Relaxed structures: Fm-3m KCl(100) on Pnma SrGd2O4(001)

5 cells of KCl(100) on 3 of SrGd2O4(001), with [031] along [100]; the film is strained by +4.9% and +1.9% in the plane and −0.7% along its normal. The learned potential PET-MAD placed the film on the substrate, for up to three pairs of terminations. DFT then relaxed up to 6 Å on each side of the interface, with the rest of the substrate held and the rest of the film rigid, and the same atoms of each slab alone.

The interface (30 Cl, 48 Gd, 30 K, 96 O and 24 Sr atoms), relaxed in r2SCAN+rVV10:
228
Lattice="0 10.0542 0 -10.3514 0 0 0 0 53.76" pbc="T T F"
O -9.487 5.298 6.693
O -6.037 5.298 6.693
O -2.586 5.298 6.693
O -7.763 2.175 7.321
O -4.312 2.175 7.321
O -0.862 2.175 7.321
Sr -9.488 7.497 7.452
Sr -6.038 7.497 7.452
Sr -2.587 7.497 7.452
Gd -7.762 4.376 7.618
Gd -4.312 4.376 7.618
Gd -0.862 4.376 7.618
Gd -9.488 0.983 7.818
Gd -6.038 0.983 7.818
Gd -2.587 0.983 7.818
O -7.764 9.358 7.914
O -4.313 9.358 7.914
O -0.863 9.358 7.914
O -7.763 6.479 8.936
O -4.313 6.479 8.936
O -0.862 6.479 8.936
O -9.489 3.813 9.303
O -6.039 3.813 9.303
O -2.589 3.813 9.303
O -9.489 0.709 9.953
O -6.038 0.709 9.953
O -2.588 0.709 9.953
Gd -7.763 9.222 10.339
Gd -4.313 9.222 10.339
Gd -0.862 9.222 10.339
Gd -9.489 5.779 10.384
Gd -6.038 5.779 10.384
Gd -2.588 5.779 10.384
Sr -7.764 2.591 10.719
Sr -4.314 2.591 10.719
Sr -0.863 2.591 10.719
O -9.489 7.955 11.147
O -6.038 7.955 11.147
O -2.588 7.955 11.147
O -7.763 5.135 11.584
O -4.313 5.135 11.584
O -0.863 5.135 11.584
O -7.763 0.107 12.381
O -4.313 0.107 12.381
O -0.863 0.107 12.381
O -9.489 2.873 12.827
O -6.038 2.873 12.827
O -2.588 2.873 12.827
Sr -7.763 7.541 13.188
Sr -4.313 7.541 13.188
Sr -0.863 7.541 13.188
Gd -9.489 0.748 13.63
Gd -6.038 0.748 13.63
Gd -2.588 0.748 13.63
Gd -7.763 4.195 13.652
Gd -4.313 4.195 13.652
Gd -0.863 4.195 13.652
O -9.489 5.755 14.027
O -6.038 5.755 14.027
O -2.588 5.755 14.027
O -9.489 8.743 14.762
O -6.038 8.743 14.762
O -2.588 8.743 14.762
O -7.763 1.311 15.194
O -4.313 1.311 15.194
O -0.863 1.311 15.194
O -7.763 4.299 15.929
O -4.313 4.299 15.929
O -0.863 4.299 15.929
Gd -9.489 5.859 16.304
Gd -6.038 5.859 16.304
Gd -2.588 5.859 16.304
Gd -7.763 9.307 16.326
Gd -4.313 9.307 16.326
Gd -0.863 9.307 16.326
Sr -9.489 2.513 16.768
Sr -6.038 2.513 16.768
Sr -2.588 2.513 16.768
O -7.763 7.181 17.129
O -4.313 7.181 17.129
O -0.863 7.181 17.129
O -9.489 9.947 17.575
O -6.038 9.947 17.575
O -2.588 9.947 17.575
O -9.489 4.92 18.372
O -6.038 4.92 18.372
O -2.588 4.92 18.372
O -7.763 2.154 18.817
O -4.313 2.154 18.817
O -0.863 2.154 18.817
Sr -9.489 7.54 19.178
Sr -6.038 7.54 19.178
Sr -2.588 7.54 19.178
Gd -9.489 0.832 19.642
Gd -6.038 0.832 19.642
Gd -2.588 0.832 19.642
Gd -7.763 4.28 19.62
Gd -4.313 4.28 19.62
Gd -0.863 4.28 19.62
O -7.763 9.326 20.017
O -4.313 9.326 20.017
O -0.863 9.326 20.017
O -7.763 6.338 20.752
O -4.313 6.338 20.752
O -0.863 6.338 20.752
O -9.489 3.716 21.184
O -6.038 3.716 21.184
O -2.588 3.716 21.184
O -9.489 0.728 21.919
O -6.038 0.728 21.919
O -2.588 0.728 21.919
Gd -9.489 5.775 22.316
Gd -6.038 5.775 22.316
Gd -2.588 5.775 22.316
Gd -7.763 9.222 22.294
Gd -4.313 9.222 22.294
Gd -0.863 9.222 22.294
Sr -7.763 2.514 22.759
Sr -4.313 2.514 22.759
Sr -0.863 2.514 22.759
O -9.489 7.9 23.119
O -6.038 7.9 23.119
O -2.588 7.9 23.119
O -7.763 5.135 23.565
O -4.313 5.135 23.565
O -0.863 5.135 23.565
O -7.767 0.139 24.323
O -4.312 0.135 24.324
O -0.854 0.152 24.313
O -9.472 2.924 24.795
O -6.05 2.911 24.771
O -2.584 2.905 24.792
Sr -4.315 7.564 25.132
Sr -7.783 7.569 25.179
Sr -0.837 7.587 25.211
Gd -2.575 0.745 25.567
Gd -9.494 0.76 25.582
Gd -6.039 0.763 25.565
Gd -4.327 4.162 25.623
Gd -0.845 4.179 25.624
Gd -7.758 4.187 25.671
O -2.592 5.779 25.914
O -6.055 5.784 25.999
O -9.464 5.736 26.104
O -9.482 8.828 26.681
O -6.052 8.765 26.669
O -2.575 8.778 26.66
O -4.323 1.438 27.042
O -7.75 1.445 27.092
O -0.849 1.401 27.095
O -0.925 4.289 27.95
O -4.337 4.355 27.946
O -7.675 4.309 28.109
Gd -2.583 5.982 28.055
Gd -6.035 6.051 28.172
Gd -9.508 5.909 28.345
Gd -4.292 9.34 28.25
Gd -7.759 9.376 28.278
Gd -0.885 9.371 28.408
Sr -2.631 2.509 28.543
Sr -9.431 2.47 28.635
Sr -5.998 2.436 28.712
O -4.254 7.179 28.782
O -0.886 7.172 28.753
O -7.806 7.21 28.884
O -5.991 0.137 29.322
O -9.489 0.203 29.402
O -2.647 0.286 29.359
Cl -9.997 4.656 30.984
Cl -3.865 3.292 31.217
K -8.492 8.618 31.45
Cl -7.656 1.834 31.546
K -2.729 6.332 31.516
K -4.432 0.114 31.557
K -0.481 1.568 31.67
K -6.965 4.661 31.778
Cl -5.657 7.298 31.823
Cl -1.204 8.796 31.942
K -3.651 3.258 34.618
K -9.878 5.286 34.614
Cl -4.595 0.283 34.687
K -7.696 1.293 34.651
Cl -0.529 2.241 34.654
Cl -6.755 4.322 34.747
Cl -2.578 6.184 34.675
Cl -8.703 8.295 34.659
K -5.643 7.33 34.786
K -1.51 9.212 34.814
K -4.637 0.246 37.792
Cl -7.742 1.252 37.792
K -0.496 2.257 37.792
Cl -3.601 3.263 37.792
K -6.707 4.268 37.792
Cl -9.812 5.274 37.792
K -2.566 6.279 37.792
Cl -5.672 7.285 37.792
K -8.777 8.29 37.792
Cl -1.531 9.295 37.792
Cl -4.637 0.246 40.889
K -7.742 1.252 40.889
Cl -0.496 2.257 40.889
K -3.601 3.263 40.889
Cl -6.707 4.268 40.889
K -9.812 5.274 40.889
Cl -2.566 6.279 40.889
K -5.672 7.285 40.889
Cl -8.777 8.29 40.889
K -1.531 9.295 40.889
K -4.624 0.253 43.994
Cl -7.748 1.249 43.991
K -0.483 2.264 43.994
Cl -3.608 3.26 43.991
K -6.694 4.275 43.994
Cl -9.819 5.271 43.991
K -2.553 6.286 43.994
Cl -5.678 7.282 43.991
K -8.764 8.297 43.994
Cl -1.537 9.293 43.991
Cl -4.636 0.242 47.092
K -7.74 1.25 47.068
Cl -0.495 2.252 47.092
K -3.599 3.261 47.068
Cl -6.706 4.263 47.092
K -9.81 5.272 47.068
Cl -2.566 6.274 47.092
K -5.669 7.282 47.068
Cl -8.776 8.285 47.092
K -1.529 9.293 47.068

The strained slab of Fm-3m KCl(100) alone (30 Cl and 30 K atoms), relaxed in r2SCAN+rVV10:
60
Lattice="0 10.0542 0 -10.3514 0 0 0 0 28.8" pbc="T T F"
Cl -5.654 7.28 6.646
Cl -1.523 9.297 6.647
K -4.622 0.24 6.687
Cl -7.726 1.245 6.658
K -0.476 2.257 6.684
Cl -3.593 3.263 6.655
K -6.678 4.255 6.686
Cl -9.798 5.272 6.658
K -2.552 6.279 6.685
K -8.753 8.287 6.684
K -7.732 1.25 9.75
K -3.582 3.261 9.748
K -9.792 5.279 9.746
K -5.659 7.279 9.745
Cl -8.767 8.289 9.747
K -1.524 9.294 9.743
Cl -4.625 0.245 9.753
Cl -0.486 2.258 9.752
Cl -6.696 4.269 9.758
Cl -2.558 6.277 9.75
K -4.625 0.249 12.854
Cl -7.731 1.254 12.854
K -0.484 2.26 12.854
Cl -3.59 3.265 12.854
K -6.695 4.271 12.854
Cl -9.801 5.276 12.854
K -2.555 6.282 12.854
Cl -5.66 7.287 12.854
K -8.766 8.292 12.854
Cl -1.52 9.298 12.854
Cl -4.625 0.249 15.951
K -7.731 1.254 15.951
Cl -0.484 2.26 15.951
K -3.59 3.265 15.951
Cl -6.695 4.271 15.951
K -9.801 5.276 15.951
Cl -2.555 6.282 15.951
K -5.66 7.287 15.951
Cl -8.766 8.292 15.951
K -1.52 9.298 15.951
K -4.612 0.256 19.056
Cl -7.737 1.252 19.053
K -0.472 2.267 19.056
Cl -3.596 3.263 19.053
K -6.682 4.278 19.056
Cl -9.807 5.273 19.053
K -2.542 6.288 19.056
Cl -5.666 7.284 19.053
K -8.753 8.299 19.056
Cl -1.526 9.295 19.053
K -7.728 1.252 22.13
K -3.588 3.263 22.13
K -9.799 5.274 22.13
K -5.658 7.285 22.13
K -1.517 9.296 22.13
Cl -4.624 0.244 22.154
Cl -0.484 2.255 22.154
Cl -6.694 4.266 22.154
Cl -2.554 6.277 22.154
Cl -8.765 8.288 22.154
